Relaxed structures from a DFT study of the aqueous cleavage of the Si-O bond of Si(OH)2-O in the ring Si(OH)2O(Si(OH)2O) (a cluster model of strained SiO2) by F⁻; 3 further explicit waters

They can include metastable forms and fragments. Learned potentials proposed many of the starting structures.

The reactants' complex (1 F, 10 H, 9 O and 2 Si atoms, charge -1, singlet), relaxed in B3LYP-D4 in a continuum of water:
22
pbc="F F F"
O 1.855 -1.963 -0.909
Si 0.548 -1.054 -0.763
O -0.482 -1.5 -1.923
O -0.104 -0.982 0.794
Si 0.166 0.673 0.893
O -1.167 1.558 1.102
O 1.21 1.171 2.012
O 0.792 0.614 -0.666
F 3.66 -1.878 0.722
O -3.516 0.77 0.044
O 3.688 0.355 1.919
O -2.612 -0.024 -2.445
H 2.625 -1.922 -0.204
H -1.287 -0.935 -2.112
H -2.028 1.272 0.701
H 2.169 0.859 1.97
H -4.199 1.461 0.049
H -3.908 0.024 0.527
H 4.225 0.957 1.381
H 3.707 -0.531 1.432
H -2.368 0.776 -2.936
H -2.974 0.301 -1.588

The products' complex (1 F, 10 H, 9 O and 2 Si atoms, charge -1, singlet), relaxed in B3LYP-D4 in a continuum of water:
22
pbc="F F F"
O -2.065 1.216 0.577
Si -0.527 1.047 1.088
O -0.241 -0.416 1.776
O 0.498 1.271 -0.167
Si 1.114 0.368 -1.409
O 2.598 -0.168 -0.962
O 0.088 -0.717 -1.919
O -0.216 2.105 2.292
F 1.455 1.46 -2.562
O -2.405 0.165 -1.869
O 2.49 -1.102 1.614
O -0.772 -2.342 0
H -2.27 0.873 -0.339
H -0.503 -1.202 1.215
H 2.657 -0.529 -0.041
H 3.031 -0.59 2.234
H -1.464 -0.174 -1.986
H -0.324 3.052 2.124
H 1.561 -0.868 1.833
H -2.528 0.829 -2.564
H -1.72 -2.482 -0.148
H -0.46 -1.797 -0.786

An intermediate (1 F, 10 H, 9 O and 2 Si atoms, charge -1, singlet), relaxed in B3LYP-D4 in a continuum of water:
22
pbc="F F F"
O -1.207 -1.064 1.973
Si -0.054 -0.095 1.371
O 1.108 -0.063 2.516
O -0.554 1.422 0.901
Si -0.003 1.328 -0.715
O 1.624 1.649 -1.011
O -0.954 0.773 -1.962
O 0.462 -0.395 -0.154
F -0.466 2.926 -1.032
O -2.867 -2.168 0.176
O -0.841 -2.124 -1.664
O 3.163 1.24 1.272
H -1.883 -1.431 1.34
H 1.92 0.422 2.217
H 1.783 2.55 -1.33
H -0.971 -0.193 -2.079
H -2.224 -2.246 -0.571
H -3.562 -1.574 -0.149
H -0.349 -2.844 -2.084
H -0.201 -1.649 -1.066
H 3.377 2.115 1.63
H 2.698 1.421 0.42

A reactant or product on its own (4 H, 6 O and 2 Si atoms, singlet), relaxed in B3LYP-D4 in a continuum of water:
12
pbc="F F F"
O 1.594 0.56 -1.748
Si 0.501 0.804 -0.583
O 0.276 2.393 -0.418
O 0.78 -0.01 0.857
Si -0.673 -0.838 0.728
O -0.571 -2.446 0.64
O -1.752 -0.583 1.901
O -0.947 -0.028 -0.715
H 1.903 -0.333 -1.968
H 0.868 3.029 -0.848
H 0.028 -2.868 0.005
H -2.009 0.319 2.148
